Relaxed surfaces of SZr4Si8Se3Sb4Nb4 (P4mm)

Miller indices refer to the conventional cell with roughly a = 3.6 Å, c = 33.8 Å. A slab's termination, or an adsorbate's site, needn't be the most stable one. Unless it was free, the lattice is the bulk crystal's, which may come from another functional.

A (001) slab (4 Nb, 1 S, 4 Sb, 3 Se, 8 Si and 4 Zr atoms), relaxed in r2SCAN with the first 16 atoms held:
24
Lattice="3.598 0 0 0 3.598 0 0 0 47.3648" pbc="T T F"
Zr 1.799 1.799 12.891
Se 0 0 13.943
Sb 1.799 1.799 16.344
Nb 0 0 17.639
Si 1.799 0 19.597
Si 0 1.799 19.597
Nb 1.799 1.799 21.58
Sb 0 0 22.795
Sb 1.799 1.799 24.715
Nb 0 0 25.926
Si 1.799 0 27.912
Si 0 1.799 27.912
Nb 1.799 1.799 29.87
Sb 0 0 31.18
S 1.799 1.799 33.576
Zr 0 0 34.452
Se 1.799 1.799 7.423
Zr 0 0 8.56
Si 1.799 0 10.717
Si 0 1.799 10.717
Si 1.799 0 36.645
Si 0 1.799 36.645
Zr 1.799 1.799 38.801
Se 0 0 39.941

A (112) slab (20 Nb, 5 S, 20 Sb, 15 Se, 40 Si and 20 Zr atoms), relaxed in r2SCAN with the first 48 atoms held:
120
Lattice="5.0883 0 0 0 35.0385 0 0 0 28.1999" pbc="T T F"
Sb 2.544 24.88 11.734
Se 0 7.479 11.752
Zr 2.544 8.527 11.905
Nb 0 26.079 11.91
Si 1.272 1.826 12.208
Si 3.816 1.826 12.208
Si 1.272 19.633 12.25
Si 3.816 19.633 12.25
Zr 0 12.812 12.534
Nb 2.544 29.981 12.483
Se 2.544 13.854 12.687
Sb 0 31.277 12.673
Sb 0 16.229 13.036
S 2.544 33.648 13.021
Zr 0 34.515 13.148
Nb 2.544 17.51 13.224
Si 1.272 10.483 13.478
Si 3.816 10.483 13.478
Si 1.272 27.859 13.457
Si 3.816 27.859 13.457
Zr 2.544 3.78 13.78
Nb 0 21.41 13.796
Se 0 4.832 13.934
Sb 2.544 22.612 13.973
Se 2.544 7.109 14.269
Sb 0 24.511 14.251
Zr 0 8.158 14.423
Nb 2.544 25.71 14.427
Si 1.272 1.457 14.725
Si 3.816 1.457 14.725
Si 1.272 19.263 14.767
Si 3.816 19.263 14.767
Nb 0 29.612 15
Zr 2.544 12.443 15.052
Se 0 13.485 15.204
Sb 2.544 30.908 15.19
S 0 33.279 15.538
Sb 2.544 15.86 15.553
Nb 0 17.141 15.741
Zr 2.544 34.145 15.666
Si 1.272 10.113 15.995
Si 3.816 10.113 15.995
Si 1.272 27.49 15.974
Si 3.816 27.49 15.974
Zr 0 3.41 16.297
Nb 2.544 21.041 16.313
Se 2.544 4.462 16.452
Sb 0 22.242 16.49
Se 2.544 14.096 7.307
Sb 0 18.218 7.576
Zr 0 13.325 7.726
Si 1.291 11.079 8.492
Si 3.797 11.079 8.492
Nb 2.544 18.311 8.451
Si 1.267 28.558 8.577
Si 3.822 28.558 8.577
Se 0 5.353 8.655
Sb 2.544 23.267 8.694
Nb 0 22.084 8.848
Sb 0 25.481 8.98
Zr 2.544 4.566 9.055
Se 2.544 7.796 9.12
Zr 0 8.787 9.449
Nb 2.544 26.5 9.442
Sb 2.544 31.189 9.696
Si 1.256 2.205 9.755
Si 3.832 2.205 9.755
Si 1.272 20.06 9.787
Si 3.817 20.06 9.787
Zr 2.544 13.136 10.033
Se 0 14.249 10.128
Nb 0 30.246 10.068
Sb 2.544 16.537 10.451
S 0 34.066 10.571
Nb 0 17.892 10.708
Zr 2.544 34.9 10.785
Si 1.263 10.821 10.945
Si 3.826 10.821 10.945
Si 1.275 28.192 11.004
Si 3.813 28.192 11.004
Zr 0 4.191 11.307
Nb 2.544 21.822 11.307
Sb 0 23.066 11.388
Se 2.544 5.303 11.511
Se 0 6.619 16.684
Sb 2.544 24.057 16.835
Zr 2.544 7.727 16.893
Nb 0 25.301 16.921
Si 1.284 1.129 17.249
Si 3.804 1.129 17.249
Si 1.268 18.932 17.221
Si 3.821 18.932 17.221
Zr 0 12.024 17.488
Nb 2.544 29.23 17.511
Sb 0 30.598 17.735
Se 2.544 13.011 17.799
S 2.544 32.899 18.009
Zr 0 33.836 18.1
Nb 2.544 16.876 18.151
Si 1.287 9.689 18.449
Si 3.801 9.689 18.449
Si 1.271 27.064 18.443
Si 3.818 27.064 18.443
Sb 0 15.981 18.589
Zr 2.544 3.154 18.754
Nb 0 20.627 18.782
Se 0 4.138 19.092
Zr 0 7.326 19.148
Sb 2.544 21.657 19.231
Nb 2.544 25.032 19.376
Se 2.544 6.54 19.543
Sb 0 23.853 19.535
Si 1.276 18.565 19.648
Si 3.813 18.565 19.648
Si 1.259 0.849 19.701
Si 3.829 0.849 19.701
Nb 0 28.838 19.751
Zr 2.544 33.589 20.343
Sb 2.544 28.97 20.632
S 0 32.935 20.649

A (104) slab (16 Nb, 4 S, 16 Sb, 12 Se, 32 Si and 16 Zr atoms), relaxed in r2SCAN with the first 38 atoms held:
96
Lattice="3.598 0 0 0 37.5357 0 0 0 27.5883" pbc="T T F"
Si 0 36.999 11.255
Si 0 18.499 11.367
Nb 1.799 29.366 11.982
Zr 1.799 1.459 12.084
Zr 0 6.235 12.119
Zr 1.799 10.925 12.118
Nb 1.799 20.331 12.127
Nb 0 25.034 12.132
Zr 0 34.288 12.078
Nb 0 16 12.277
Si 1.799 8.233 12.948
Si 1.799 26.868 12.893
Si 1.799 36.309 12.917
Si 1.799 17.809 13.028
Sb 1.799 23.225 13.329
Se 1.799 4.567 13.374
Sb 1.799 14.115 13.442
S 1.799 32.789 13.403
Sb 0 29.886 14.146
Se 0 1.751 14.153
Se 0 11.208 14.183
Sb 0 20.763 14.254
Si 0 7.543 14.61
Si 0 26.178 14.555
Si 0 35.619 14.578
Si 0 17.119 14.69
Nb 1.799 27.987 15.305
Zr 1.799 0.079 15.407
Zr 0 4.856 15.442
Zr 1.799 9.546 15.441
Nb 1.799 18.951 15.45
Zr 0 32.908 15.401
Nb 0 23.654 15.455
Nb 0 14.621 15.6
Si 1.799 25.488 16.216
Si 1.799 34.929 16.24
Si 1.799 6.854 16.271
Si 1.799 16.43 16.351
Se 0 4.661 7.471
Se 0 13.803 7.497
Sb 0 23.666 7.463
Sb 0 32.703 7.672
Si 0 0.773 7.932
Si 0 10.013 7.953
Si 0 28.85 8
Si 0 19.825 8.127
Zr 1.799 3.042 8.716
Zr 1.799 12.271 8.72
Nb 1.799 30.675 8.651
Nb 1.799 21.726 8.801
Zr 0 7.467 8.879
Nb 0 26.409 8.86
Zr 0 35.717 8.905
Nb 0 17.384 9.056
Si 1.799 0.251 9.506
Si 1.799 9.533 9.547
Si 1.799 28.192 9.56
Si 1.799 19.197 9.684
Sb 1.799 24.542 9.885
Sb 1.799 15.451 10.025
Se 1.799 5.859 10.077
S 1.799 34.284 10.099
Se 0 3.123 10.807
Se 0 12.513 10.796
Sb 0 31.294 10.781
Sb 0 22.149 10.9
Si 0 27.537 11.219
Si 0 8.889 11.3
Se 1.799 3.182 16.709
Sb 1.799 21.826 16.681
S 1.799 31.503 16.733
Sb 1.799 12.689 16.779
Se 0 0.477 17.436
Sb 0 28.519 17.544
Se 0 9.704 17.558
Sb 0 19.415 17.704
Si 0 24.771 17.895
Si 0 6.03 18.022
Si 0 15.753 18.027
Si 0 34.355 17.982
Nb 1.799 26.575 18.525
Zr 1.799 36.419 18.647
Zr 1.799 8.041 18.701
Nb 1.799 17.536 18.726
Zr 0 31.608 18.736
Zr 0 3.217 18.799
Nb 0 22.235 18.782
Nb 0 13.243 18.901
Si 1.799 24.14 19.451
Si 1.799 5.461 19.592
Si 1.799 15.078 19.577
Si 1.799 33.884 19.572
S 1.799 30.289 19.9
Sb 1.799 11.253 20.012
Se 1.799 1.594 20.057
Sb 1.799 20.297 20.117

A (113) slab (20 Nb, 5 S, 20 Sb, 15 Se, 40 Si and 20 Zr atoms), relaxed in r2SCAN with the first 43 atoms held:
120
Lattice="5.0883 0 0 2.5442 35.4973 0 0 0 27.7062" pbc="T T F"
Nb 2.544 16.737 11.622
Nb 2.544 29.229 11.767
Se 2.544 6.288 11.926
Si 1.272 0.617 11.98
Si 3.816 0.617 11.98
Sb 5.088 30.508 12.049
Zr 5.088 7.323 12.154
Nb 5.088 20.586 12.469
Si 3.816 27.043 12.588
Si 6.36 27.043 12.588
S 2.544 32.849 12.564
Sb 2.544 21.773 12.73
Zr 5.088 33.704 12.752
Zr 2.544 11.553 13.086
Sb 5.088 23.647 13.143
Se 5.088 12.581 13.312
Si 3.816 18.376 13.285
Si 6.36 18.376 13.285
Nb 2.544 24.83 13.404
Zr 5.088 2.454 13.687
Sb 2.544 14.925 13.828
Se 2.544 3.493 13.916
Si 1.272 9.162 13.862
Si 3.816 9.162 13.862
Nb 5.088 16.19 14.106
Nb 5.088 28.682 14.252
Se 5.088 5.741 14.411
Si 1.272 0.07 14.465
Si 3.816 0.07 14.465
Sb 2.544 29.961 14.533
Zr 2.544 6.776 14.639
Nb 2.544 20.039 14.954
S 5.088 32.302 15.049
Si 3.816 26.496 15.073
Si 6.36 26.496 15.073
Sb 5.088 21.225 15.215
Zr 2.544 33.157 15.237
Zr 5.088 11.006 15.57
Sb 2.544 23.1 15.628
Se 2.544 12.034 15.797
Si 3.816 17.829 15.77
Si 6.36 17.829 15.77
Nb 5.088 24.283 15.888
Sb 2.544 22.711 7.465
Nb 5.088 21.622 7.672
Se 5.088 13.185 7.956
Sb 5.088 24.831 7.965
Zr 2.544 12.423 8.324
Si 3.833 19.497 8.346
Si 6.344 19.497 8.346
Nb 2.544 25.9 8.526
Sb 2.544 16.572 8.555
Se 2.544 4.385 8.685
Sb 2.544 30.077 8.757
Si 1.255 10.116 8.93
Si 3.833 10.116 8.93
Zr 5.088 3.579 9.03
Se 5.088 6.792 9.324
Nb 5.088 17.32 9.264
Nb 5.088 29.652 9.519
Si 1.285 1.173 9.559
Si 3.803 1.173 9.559
Zr 2.544 7.762 9.721
Nb 2.544 21.151 9.996
Si 3.819 27.517 10.107
Si 6.357 27.517 10.107
S 5.088 33.428 10.132
Sb 5.088 22.38 10.248
Zr 2.544 34.27 10.427
Zr 5.088 12.066 10.607
Sb 2.544 24.135 10.589
Se 2.544 13.168 10.783
Si 3.819 18.955 10.822
Si 6.358 18.955 10.822
Nb 5.088 25.335 10.921
Zr 2.544 3.043 11.25
Sb 5.088 15.428 11.296
Si 1.282 9.682 11.36
Si 3.807 9.682 11.36
Se 5.088 4.133 11.533
Zr 2.544 1.991 16.196
Sb 5.088 14.293 16.289
Se 5.088 3.008 16.404
Si 1.276 8.562 16.366
Si 3.812 8.562 16.366
Nb 2.544 15.657 16.582
Se 2.544 5.068 16.786
Nb 2.544 28.154 16.75
Sb 5.088 29.48 17.039
Si 3.807 35.098 16.958
Si 6.369 35.098 16.958
Zr 5.088 6.136 17.075
Nb 5.088 19.505 17.377
Si 3.813 25.954 17.482
Si 6.363 25.954 17.482
S 2.544 31.766 17.496
Zr 5.088 32.694 17.647
Sb 2.544 20.514 17.936
Zr 2.544 10.387 17.967
Si 1.274 17.362 18.219
Si 3.814 17.362 18.219
Se 5.088 11.378 18.378
Sb 5.088 22.687 18.362
Nb 2.544 23.831 18.353
Zr 5.088 1.514 18.609
Si 1.259 7.984 18.782
Si 3.83 7.984 18.782
Nb 5.088 15.215 18.792
Se 2.544 2.467 19.031
Nb 5.088 27.553 19.056
Zr 2.544 5.574 19.305
Si 3.828 34.641 19.384
Si 6.348 34.641 19.384
Se 5.088 4.754 19.635
Sb 2.544 14.934 19.594
Sb 2.544 28.225 19.832
Si 3.819 25.457 19.889
Si 6.357 25.457 19.889
Zr 2.544 32.293 19.868
S 5.088 31.632 20.117

A (113) slab (20 Nb, 5 S, 20 Sb, 15 Se, 40 Si and 20 Zr atoms), relaxed in r2SCAN with the first 47 atoms held:
120
Lattice="5.0883 0 0 2.5442 35.4973 0 0 0 27.1394" pbc="T T F"
S 2.544 33.943 11.346
Si 3.816 28.137 11.37
Si 6.36 28.137 11.37
Sb 2.544 22.867 11.512
Zr 5.088 34.798 11.534
Zr 2.544 12.647 11.867
Sb 5.088 24.741 11.925
Se 5.088 13.675 12.094
Si 3.816 19.47 12.067
Si 6.36 19.47 12.067
Nb 2.544 25.924 12.185
Zr 5.088 3.548 12.469
Si 1.272 10.256 12.644
Si 3.816 10.256 12.644
Sb 2.544 16.02 12.61
Se 2.544 4.587 12.698
Nb 5.088 17.284 12.888
Nb 5.088 29.776 13.034
Si 1.272 1.164 13.247
Si 3.816 1.164 13.247
Se 5.088 6.835 13.193
Sb 2.544 31.055 13.315
Zr 2.544 7.87 13.421
Nb 2.544 21.133 13.736
S 5.088 33.396 13.83
Si 3.816 27.59 13.855
Si 6.36 27.59 13.855
Sb 5.088 22.32 13.997
Zr 2.544 34.251 14.019
Zr 5.088 12.1 14.352
Sb 2.544 24.194 14.41
Se 2.544 13.128 14.578
Si 3.816 18.923 14.552
Si 6.36 18.923 14.552
Nb 5.088 25.377 14.67
Zr 2.544 3.001 14.954
Si 1.272 9.709 15.128
Si 3.816 9.709 15.128
Sb 5.088 15.472 15.095
Se 5.088 4.04 15.183
Nb 2.544 16.737 15.373
Nb 2.544 29.229 15.518
Si 1.272 0.617 15.732
Si 3.816 0.617 15.732
Se 2.544 6.288 15.678
Sb 5.088 30.508 15.8
Zr 5.088 7.323 15.905
Sb 2.544 18.402 7.309
Se 2.544 5.525 7.455
Sb 2.544 31.132 7.598
Zr 5.088 4.735 7.808
Si 1.272 11.257 7.815
Si 3.816 11.257 7.815
Se 5.088 7.847 8.07
Nb 5.088 18.436 8.183
Si 1.283 2.308 8.339
Si 3.805 2.308 8.339
Nb 5.088 30.736 8.357
Zr 2.544 8.86 8.485
Sb 5.088 23.374 8.844
Nb 2.544 22.171 8.856
Si 3.807 28.58 8.912
Si 6.37 28.58 8.912
S 5.088 34.558 8.917
Sb 2.544 25.368 9.201
Zr 2.544 35.395 9.215
Zr 5.088 13.129 9.453
Se 2.544 14.136 9.51
Si 3.814 20.07 9.65
Si 6.362 20.07 9.65
Nb 5.088 26.43 9.763
Zr 2.544 4.182 10.031
Sb 5.088 16.489 10.022
Si 1.275 10.736 10.165
Si 3.813 10.736 10.165
Se 5.088 5.254 10.324
Nb 2.544 17.839 10.407
Nb 2.544 30.306 10.559
Se 2.544 7.317 10.691
Si 1.269 1.766 10.756
Si 3.82 1.766 10.756
Zr 5.088 8.338 10.898
Sb 5.088 31.656 10.869
Nb 5.088 21.706 11.296
Nb 5.088 20.629 16.243
S 2.544 32.806 16.247
Si 3.822 27.022 16.32
Si 6.354 27.022 16.32
Zr 5.088 33.719 16.423
Sb 2.544 21.829 16.573
Zr 2.544 11.502 16.826
Sb 5.088 23.584 16.94
Si 3.81 18.44 16.977
Si 6.366 18.44 16.977
Se 5.088 12.627 17.126
Nb 2.544 24.838 17.149
Zr 5.088 2.516 17.378
Si 1.279 9.098 17.617
Si 3.809 9.098 17.617
Se 2.544 3.49 17.784
Nb 5.088 16.326 17.758
Nb 5.088 28.674 17.884
Sb 2.544 15.403 18.139
Si 1.279 0.151 18.163
Si 3.809 0.151 18.163
Zr 2.544 6.707 18.171
Se 5.088 5.885 18.472
Sb 2.544 29.553 18.523
Zr 2.544 33.257 18.631
Nb 2.544 20.002 18.679
Si 3.841 26.513 18.784
Si 6.336 26.513 18.784
S 5.088 32.65 18.889
Zr 5.088 10.944 19.086
Sb 5.088 21.012 19.193
Si 3.813 17.886 19.373
Si 6.364 17.886 19.373
Nb 5.088 24.428 19.496
Se 2.544 11.563 19.734
Sb 2.544 23.422 19.763

A (112) slab (20 Nb, 5 S, 20 Sb, 15 Se, 40 Si and 20 Zr atoms), relaxed in r2SCAN with the first 42 atoms held:
120
Lattice="5.0883 0 0 0 35.0385 0 0 0 27.3527" pbc="T T F"
Se 0 4.832 11.469
Sb 2.544 22.612 11.507
Se 2.544 7.109 11.803
Sb 0 24.511 11.786
Zr 0 8.158 11.957
Nb 2.544 25.71 11.962
Si 1.272 1.457 12.259
Si 3.816 1.457 12.259
Si 1.272 19.263 12.301
Si 3.816 19.263 12.301
Nb 0 29.612 12.534
Zr 2.544 12.443 12.586
Se 0 13.485 12.739
Sb 2.544 30.908 12.725
Sb 2.544 15.86 13.087
S 0 33.279 13.073
Zr 2.544 34.145 13.2
Nb 0 17.141 13.275
Si 1.272 10.113 13.53
Si 3.816 10.113 13.53
Si 1.272 27.49 13.509
Si 3.816 27.49 13.509
Zr 0 3.41 13.831
Nb 2.544 21.041 13.848
Se 2.544 4.462 13.986
Sb 0 22.242 14.024
Se 0 6.74 14.32
Sb 2.544 24.142 14.303
Zr 2.544 7.788 14.474
Nb 0 25.34 14.479
Si 1.272 1.087 14.776
Si 3.816 1.087 14.776
Si 1.272 18.894 14.818
Si 3.816 18.894 14.818
Zr 0 12.074 15.103
Nb 2.544 29.242 15.052
Sb 0 30.538 15.242
Se 2.544 13.115 15.256
Sb 0 15.49 15.604
S 2.544 32.91 15.59
Zr 0 33.776 15.717
Nb 2.544 16.771 15.792
Sb 2.544 30.628 7.028
Se 0 13.725 7.358
Sb 2.544 17.868 7.619
Zr 2.544 12.955 7.779
Nb 0 30.213 7.802
S 0 34.307 8.042
Si 1.254 10.709 8.543
Si 3.834 10.709 8.543
Nb 0 17.949 8.496
Si 1.285 28.105 8.502
Si 3.803 28.105 8.502
Zr 2.544 34.876 8.5
Se 2.544 5.05 8.662
Sb 0 22.926 8.807
Nb 2.544 21.731 8.903
Zr 0 4.229 9.016
Sb 2.544 24.93 9.025
Se 0 7.429 9.166
Zr 2.544 8.415 9.495
Nb 0 26.022 9.502
Si 1.275 1.883 9.738
Si 3.814 1.883 9.738
Si 1.271 19.693 9.84
Si 3.818 19.693 9.84
Nb 2.544 29.94 10.027
Zr 0 12.764 10.084
Se 2.544 13.878 10.181
Sb 0 31.328 10.232
Sb 0 16.174 10.498
S 2.544 33.621 10.578
Zr 0 34.529 10.747
Nb 2.544 17.523 10.759
Si 1.281 10.448 10.998
Si 3.808 10.448 10.998
Si 1.262 27.831 10.985
Si 3.826 27.831 10.985
Zr 2.544 3.806 11.336
Nb 0 21.438 11.373
Si 1.265 27.102 16.008
Si 3.823 27.102 16.008
Si 1.275 9.688 16.069
Si 3.813 9.688 16.069
Zr 2.544 3.125 16.379
Nb 0 20.713 16.386
Se 0 4.156 16.513
Sb 2.544 21.935 16.634
Se 2.544 6.23 16.731
Sb 0 23.711 16.874
Zr 0 7.313 16.952
Nb 2.544 24.984 16.992
Si 1.27 0.79 17.282
Si 3.818 0.79 17.282
Si 1.276 18.579 17.272
Si 3.812 18.579 17.272
Zr 2.544 11.619 17.54
Nb 0 28.867 17.46
Se 0 12.612 17.851
Sb 2.544 29.768 18.024
S 0 32.603 18.037
Zr 2.544 33.48 18.085
Nb 0 16.516 18.197
Si 1.259 9.278 18.517
Si 3.83 9.278 18.517
Si 1.244 26.775 18.495
Si 3.844 26.775 18.495
Sb 2.544 15.623 18.639
Zr 0 2.777 18.824
Nb 2.544 20.25 18.86
Se 2.544 3.811 19.17
Zr 2.544 6.897 19.215
Sb 0 21.299 19.303
Nb 0 24.748 19.358
Se 0 6.124 19.61
Si 1.271 0.419 19.655
Si 3.817 0.419 19.655
Si 1.275 18.188 19.701
Si 3.813 18.188 19.701
Sb 2.544 23.799 19.719

A (111) slab (20 Nb, 5 S, 20 Sb, 15 Se, 40 Si and 20 Zr atoms), relaxed in r2SCAN with the first 44 atoms held:
120
Lattice="5.0883 0 0 2.5442 34.7603 0 0 0 27.5497" pbc="T T F"
Sb 2.544 25.452 11.544
Nb 5.088 26.66 11.632
Si 1.272 11.404 11.788
Si 3.816 11.404 11.788
Nb 2.544 30.594 11.921
Sb 5.088 31.9 12.017
S 2.544 34.29 12.192
Zr 2.544 0.403 12.256
Si 3.816 20.255 12.438
Si 6.36 20.255 12.438
Zr 5.088 4.741 12.575
Se 2.544 5.801 12.652
Se 5.088 8.097 12.821
Zr 2.544 9.154 12.899
Si 3.816 28.548 13.046
Si 6.36 28.548 13.046
Zr 5.088 13.474 13.216
Se 2.544 14.524 13.293
Sb 5.088 16.918 13.468
Nb 2.544 18.209 13.563
Si 1.272 2.492 13.685
Si 3.816 2.492 13.685
Nb 5.088 22.14 13.852
Sb 2.544 23.351 13.94
Sb 5.088 25.266 14.081
Nb 2.544 26.474 14.17
Si 1.272 11.218 14.326
Si 3.816 11.218 14.326
Nb 5.088 30.408 14.458
Sb 2.544 31.714 14.554
S 5.088 34.104 14.73
Zr 5.088 0.217 14.794
Si 3.816 20.069 14.975
Si 6.36 20.069 14.975
Zr 2.544 4.555 15.112
Se 5.088 5.615 15.19
Se 2.544 7.911 15.358
Zr 5.088 8.968 15.436
Si 3.816 28.361 15.584
Si 6.36 28.361 15.584
Zr 2.544 13.287 15.753
Se 5.088 14.337 15.83
Sb 2.544 16.732 16.006
Nb 5.088 18.023 16.1
Se 2.544 5.879 7.329
Se 5.088 8.697 7.513
Zr 5.088 5.08 7.776
Se 2.544 14.509 7.915
Sb 5.088 18.467 7.891
Zr 2.544 9.436 8.047
Si 3.822 28.892 8.129
Si 6.355 28.892 8.129
Zr 5.088 13.701 8.342
Sb 2.544 23.623 8.63
Si 1.294 2.845 8.671
Si 3.794 2.845 8.671
Nb 2.544 18.648 8.753
Sb 5.088 25.853 8.754
Nb 5.088 22.454 8.871
Nb 2.544 26.902 9.14
Sb 2.544 31.596 9.054
Si 1.273 11.515 9.247
Si 3.815 11.515 9.247
Nb 5.088 30.682 9.493
S 5.088 34.527 9.725
Zr 5.088 0.613 9.881
Si 3.815 20.501 9.946
Si 6.362 20.501 9.946
Zr 2.544 4.956 10.066
Se 5.088 6.093 10.137
Se 2.544 8.195 10.283
Zr 5.088 9.29 10.383
Si 3.813 28.702 10.576
Si 6.364 28.702 10.576
Zr 2.544 13.635 10.685
Se 5.088 14.74 10.696
Sb 2.544 17.023 10.88
Nb 5.088 18.405 11.026
Si 1.265 2.707 11.143
Si 3.823 2.707 11.143
Nb 2.544 22.369 11.339
Sb 5.088 23.615 11.332
Si 1.263 2.356 16.23
Si 3.825 2.356 16.23
Nb 2.544 21.989 16.407
Sb 5.088 23.207 16.537
Sb 2.544 25.018 16.696
Nb 5.088 26.255 16.69
Si 1.271 10.999 16.85
Si 3.818 10.999 16.85
Nb 2.544 30.213 16.989
Sb 5.088 31.591 17.117
Zr 2.544 0.091 17.245
S 2.544 33.908 17.223
Si 3.819 19.927 17.447
Si 6.357 19.927 17.447
Zr 5.088 4.519 17.581
Se 2.544 5.479 17.844
Zr 2.544 8.672 17.906
Se 5.088 7.639 18.01
Si 3.818 28.124 18.076
Si 6.358 28.124 18.076
Zr 5.088 13.05 18.211
Se 2.544 14.093 18.446
Nb 2.544 17.934 18.521
Si 1.285 2.262 18.691
Si 3.803 2.262 18.691
Nb 5.088 21.72 18.904
Sb 5.088 17.076 19.029
Si 1.269 10.783 19.245
Si 3.819 10.783 19.245
Nb 2.544 26.177 19.164
Sb 2.544 22.787 19.279
Nb 5.088 29.984 19.258
Sb 5.088 25.013 19.413
Zr 5.088 0.013 19.497
Si 3.815 19.719 19.893
Si 6.362 19.719 19.893
S 5.088 34.14 19.852
Sb 2.544 30.163 20.127

A (110) slab (20 Nb, 5 S, 20 Sb, 15 Se, 40 Si and 20 Zr atoms), relaxed in r2SCAN with the first 32 atoms held:
120
Lattice="5.0883 0 0 0 34.6671 0 0 0 27.7208" pbc="T T F"
Si 1.272 3.153 12.588
Si 3.816 3.153 12.588
Si 1.272 11.902 12.588
Si 3.816 11.902 12.588
Si 1.272 20.776 12.588
Si 3.816 20.776 12.588
Si 1.272 29.091 12.588
Si 3.816 29.091 12.588
S 0 0.089 13.86
Zr 2.544 0.964 13.86
Zr 0 5.314 13.86
Se 2.544 6.377 13.86
Se 0 8.679 13.86
Zr 2.544 9.739 13.86
Zr 0 14.07 13.86
Se 2.544 15.123 13.86
Sb 0 17.523 13.86
Nb 2.544 18.818 13.86
Nb 0 22.76 13.86
Sb 2.544 23.974 13.86
Sb 0 25.894 13.86
Nb 2.544 27.105 13.86
Nb 0 31.049 13.86
Sb 2.544 32.359 13.86
Si 1.272 3.153 15.132
Si 3.816 3.153 15.132
Si 1.272 11.902 15.132
Si 3.816 11.902 15.132
Si 1.272 20.776 15.132
Si 3.816 20.776 15.132
Si 1.272 29.091 15.132
Si 3.816 29.091 15.132
Si 1.265 29.079 7.655
Si 3.823 29.079 7.655
Sb 0 18.661 8.178
Sb 2.544 31.868 8.394
Se 2.544 6.193 8.539
Se 0 8.833 8.54
Se 2.544 14.705 8.495
Sb 2.544 23.83 8.53
Sb 0 26.093 8.47
S 0 0.391 8.738
Nb 2.544 27.164 8.791
Nb 0 22.689 8.865
Nb 0 30.958 8.896
Zr 0 5.399 9.013
Zr 2.544 9.625 9.01
Zr 0 13.934 8.982
Nb 2.544 18.897 9.028
Zr 2.544 1 9.095
Si 1.274 3.21 10.037
Si 3.814 3.21 10.037
Si 1.274 11.811 10.035
Si 3.814 11.811 10.035
Si 1.274 20.827 10.086
Si 3.814 20.827 10.086
Si 1.276 29.057 10.111
Si 3.813 29.057 10.111
Sb 0 24.031 11.233
S 2.544 0.069 11.337
Zr 2.544 5.344 11.345
Se 0 6.459 11.337
Se 2.544 8.579 11.342
Zr 0 9.692 11.348
Zr 2.544 14.039 11.321
Se 0 15.142 11.255
Sb 2.544 17.438 11.27
Nb 0 18.823 11.318
Nb 2.544 22.794 11.333
Sb 2.544 25.845 11.255
Nb 0 27.074 11.297
Nb 2.544 31.06 11.302
Sb 0 32.404 11.303
Zr 0 0.985 11.372
S 2.544 0.089 16.391
Zr 0 0.973 16.382
Zr 2.544 5.419 16.418
Se 0 6.443 16.363
Se 2.544 8.606 16.361
Zr 0 9.634 16.422
Zr 2.544 14.069 16.443
Sb 2.544 17.458 16.432
Nb 0 18.793 16.43
Nb 2.544 22.791 16.421
Nb 0 27.08 16.393
Nb 2.544 31.054 16.398
Sb 0 32.425 16.388
Se 0 15.119 16.468
Sb 0 24.02 16.463
Sb 2.544 25.84 16.487
Si 1.275 3.244 17.647
Si 3.813 3.244 17.647
Si 1.268 20.805 17.608
Si 3.82 20.805 17.608
Si 1.265 29.055 17.645
Si 3.824 29.055 17.645
Si 1.268 11.805 17.665
Si 3.82 11.805 17.665
Nb 0 31.023 18.665
Zr 2.544 1.065 18.774
Nb 2.544 18.899 18.829
S 0 0.143 18.878
Zr 0 5.472 18.87
Zr 2.544 9.549 18.874
Zr 0 13.941 18.903
Nb 0 22.703 18.93
Nb 2.544 27.178 18.854
Se 2.544 6.491 19.079
Se 0 8.538 19.073
Se 2.544 15.001 19.079
Sb 2.544 23.787 19.232
Sb 0 26.047 19.198
Sb 0 18.081 19.408
Sb 2.544 31.23 19.518
Si 1.271 3.245 20.046
Si 3.817 3.245 20.046
Si 1.27 11.743 20.07
Si 3.818 11.743 20.07
Si 1.274 20.782 20.062
Si 3.814 20.782 20.062
